Relaxed structures: Pm-3m CsPbBr3(100) on Fm-3m MgO(100)

1 cell of CsPbBr3(100) on 4 of MgO(100), with [001] along [011]; the film is strained by +0.6% and +0.6% in the plane and +0.1% along its normal. The learned potential PET-MAD placed the film on the substrate, for up to three pairs of terminations. DFT then relaxed up to 6 Å on each side of the interface, with the rest of the substrate held and the rest of the film rigid, and the same atoms of each slab alone.

The interface (12 Br, 4 Cs, 36 Mg, 36 O and 4 Pb atoms), relaxed in r2SCAN+rVV10:
92
Lattice="5.9181 0 0 0 5.9181 0 0 0 53.76" pbc="T T F"
Mg 2.956 0 6.78
Mg 5.915 0 6.78
O 1.477 1.479 6.764
O 4.436 1.479 6.764
Mg 2.956 2.959 6.78
Mg 5.915 2.959 6.78
O 1.477 4.438 6.764
O 4.436 4.438 6.764
O 2.956 -0.001 8.887
O 5.915 -0.001 8.887
Mg 1.477 1.479 8.868
Mg 4.436 1.479 8.868
O 2.956 2.958 8.887
O 5.915 2.958 8.887
Mg 1.477 4.438 8.868
Mg 4.436 4.438 8.868
Mg 2.957 0 10.963
Mg 5.916 0 10.963
O 1.478 1.479 10.98
O 4.437 1.479 10.98
Mg 2.957 2.959 10.963
Mg 5.916 2.959 10.963
O 1.478 4.438 10.98
O 4.437 4.438 10.98
O 0 0 13.063
O 2.959 0 13.063
Mg 1.48 1.48 13.063
Mg 4.439 1.48 13.063
O 0 2.959 13.063
O 2.959 2.959 13.063
Mg 1.48 4.439 13.063
Mg 4.439 4.439 13.063
Mg 0 0 15.155
Mg 2.959 0 15.155
O 1.48 1.48 15.155
O 4.439 1.48 15.155
Mg 0 2.959 15.155
Mg 2.959 2.959 15.155
O 1.48 4.439 15.155
O 4.439 4.439 15.155
O 0 0 17.247
O 2.959 0 17.247
Mg 1.48 1.48 17.247
Mg 4.439 1.48 17.247
O 0 2.959 17.247
O 2.959 2.959 17.247
Mg 1.48 4.439 17.247
Mg 4.439 4.439 17.247
Mg 2.96 0 19.345
O 1.482 1.477 19.348
O 4.437 1.477 19.348
Mg 0 2.959 19.345
O 1.482 4.44 19.348
O 4.437 4.44 19.347
Mg 0 0 19.354
Mg 2.96 2.959 19.354
O 0.001 2.959 21.414
Mg 1.488 1.471 21.455
Mg 4.432 1.472 21.456
O 2.96 2.959 21.456
Mg 1.488 4.446 21.455
Mg 4.432 4.445 21.456
O 0 5.917 21.456
O 2.961 5.917 21.459
Mg 0.005 2.957 23.405
Mg 0.002 0.001 23.612
Mg 2.959 0 23.567
O 1.472 1.487 23.571
O 4.449 1.489 23.577
Mg 2.958 2.958 23.612
O 1.471 4.429 23.574
O 4.45 4.427 23.581
Pb 5.851 2.996 26.368
Br 5.89 0.019 26.703
Br 2.925 2.973 26.703
Cs 2.925 0.019 29.196
Br 5.888 2.973 29.19
Br 5.883 0.015 32.148
Br 2.924 2.974 32.148
Pb 5.883 2.974 32.148
Cs 2.924 0.015 35.09
Br 5.883 2.974 35.09
Br 5.883 0.015 38.032
Br 2.924 2.974 38.032
Pb 5.883 2.974 38.032
Cs 2.924 0.015 40.973
Br 5.883 2.974 40.973
Br 5.868 0.012 43.855
Br 2.916 2.964 43.854
Pb 5.873 2.973 44.042
Cs 2.92 0.012 46.274
Br 5.855 2.962 46.932

The strained slab of Pm-3m CsPbBr3(100) alone (12 Br, 4 Cs and 4 Pb atoms), relaxed in r2SCAN+rVV10:
20
Lattice="5.9181 0 0 0 5.9181 0 0 0 33.6" pbc="T T F"
Pb 5.876 2.964 6.535
Br 2.921 2.961 6.846
Br 5.877 5.912 6.845
Cs 2.924 0.011 9.294
Br 5.882 2.945 9.336
Br 5.881 0.002 12.315
Br 2.922 2.961 12.315
Pb 5.881 2.961 12.315
Cs 2.922 0.002 15.257
Br 5.881 2.961 15.257
Br 5.881 0.002 18.199
Br 2.922 2.961 18.199
Pb 5.881 2.961 18.199
Cs 2.922 0.002 21.14
Br 5.881 2.961 21.14
Br 2.913 2.951 24.021
Br 5.866 5.917 24.021
Pb 5.87 2.96 24.209
Cs 2.918 5.917 26.441
Br 5.853 2.949 27.099

The interface (12 Br, 4 Cs, 36 Mg, 36 O and 4 Pb atoms), relaxed in r2SCAN+rVV10:
92
Lattice="5.9181 0 0 0 5.9181 0 0 0 53.76" pbc="T T F"
Mg 2.956 0 6.768
Mg 5.915 0 6.768
O 1.477 1.479 6.752
O 4.436 1.479 6.752
Mg 2.956 2.959 6.768
Mg 5.915 2.959 6.768
O 1.477 4.438 6.752
O 4.436 4.438 6.752
O 2.956 -0.001 8.875
O 5.915 -0.001 8.875
Mg 1.477 1.479 8.856
Mg 4.436 1.479 8.856
O 2.956 2.958 8.875
O 5.915 2.958 8.875
Mg 1.477 4.438 8.856
Mg 4.436 4.438 8.856
Mg 2.957 0 10.951
Mg 5.916 0 10.951
O 1.478 1.479 10.968
O 4.437 1.479 10.968
Mg 2.957 2.959 10.951
Mg 5.916 2.959 10.951
O 1.478 4.438 10.968
O 4.437 4.438 10.968
O 0 0 13.051
O 2.959 0 13.051
Mg 1.48 1.48 13.051
Mg 4.439 1.48 13.051
O 0 2.959 13.051
O 2.959 2.959 13.051
Mg 1.48 4.439 13.051
Mg 4.439 4.439 13.051
Mg 0 0 15.143
Mg 2.959 0 15.143
O 1.48 1.48 15.143
O 4.439 1.48 15.143
Mg 0 2.959 15.143
Mg 2.959 2.959 15.143
O 1.48 4.439 15.143
O 4.439 4.439 15.143
O 0 0 17.235
O 2.959 0 17.235
Mg 1.48 1.48 17.235
Mg 4.439 1.48 17.235
O 0 2.959 17.235
O 2.959 2.959 17.235
Mg 1.48 4.439 17.235
Mg 4.439 4.439 17.235
Mg 0 0 19.337
Mg 2.959 0 19.337
O 1.481 1.481 19.336
O 4.437 1.481 19.336
Mg 0 2.959 19.337
Mg 2.959 2.959 19.336
O 1.481 4.437 19.336
O 4.437 4.437 19.336
O 0 0.001 21.415
O 2.959 0.001 21.436
Mg 1.487 1.487 21.443
Mg 4.431 1.487 21.444
O 0 2.958 21.436
O 2.959 2.958 21.45
Mg 1.487 4.431 21.442
Mg 4.431 4.431 21.443
Mg 0.001 5.917 23.446
Mg 0 2.961 23.52
Mg 2.958 5.917 23.521
O 1.466 1.467 23.565
O 4.452 1.466 23.569
Mg 2.959 2.96 23.623
O 1.467 4.452 23.558
O 4.452 4.452 23.561
Br 2.939 3.019 26.504
Cs 5.87 0.106 27.031
Pb 2.925 3.043 29.415
Br 2.919 0.085 29.503
Br 5.884 3.053 29.503
Cs 5.886 0.083 32.399
Br 2.927 3.042 32.399
Br 2.927 0.083 35.341
Pb 2.927 3.042 35.341
Br 5.886 3.042 35.341
Cs 5.886 0.083 38.283
Br 2.927 3.042 38.283
Br 2.927 0.083 41.225
Pb 2.927 3.042 41.225
Br 5.886 3.042 41.225
Cs 5.885 0.079 44.213
Br 2.92 3.036 44.216
Br 2.917 0.075 46.685
Br 5.877 3.035 46.684
Pb 2.913 3.039 47.037

The strained slab of Pm-3m CsPbBr3(100) alone (12 Br, 4 Cs and 4 Pb atoms), relaxed in r2SCAN+rVV10:
20
Lattice="5.9181 0 0 0 5.9181 0 0 0 33.6" pbc="T T F"
Br 2.768 3.072 6.525
Cs 0.068 0.064 7.198
Pb 2.912 3.049 9.423
Br 2.96 0.09 9.573
Br 5.877 3.04 9.572
Cs 5.888 0.091 12.461
Br 2.929 3.05 12.461
Br 2.929 0.091 15.403
Pb 2.929 3.05 15.403
Br 5.888 3.05 15.403
Cs 5.888 0.091 18.345
Br 2.929 3.05 18.345
Br 2.929 0.091 21.286
Pb 2.929 3.05 21.286
Br 5.888 3.05 21.286
Cs 5.887 0.087 24.274
Br 2.922 3.044 24.278
Br 2.92 0.083 26.747
Br 5.879 3.043 26.746
Pb 2.916 3.047 27.099
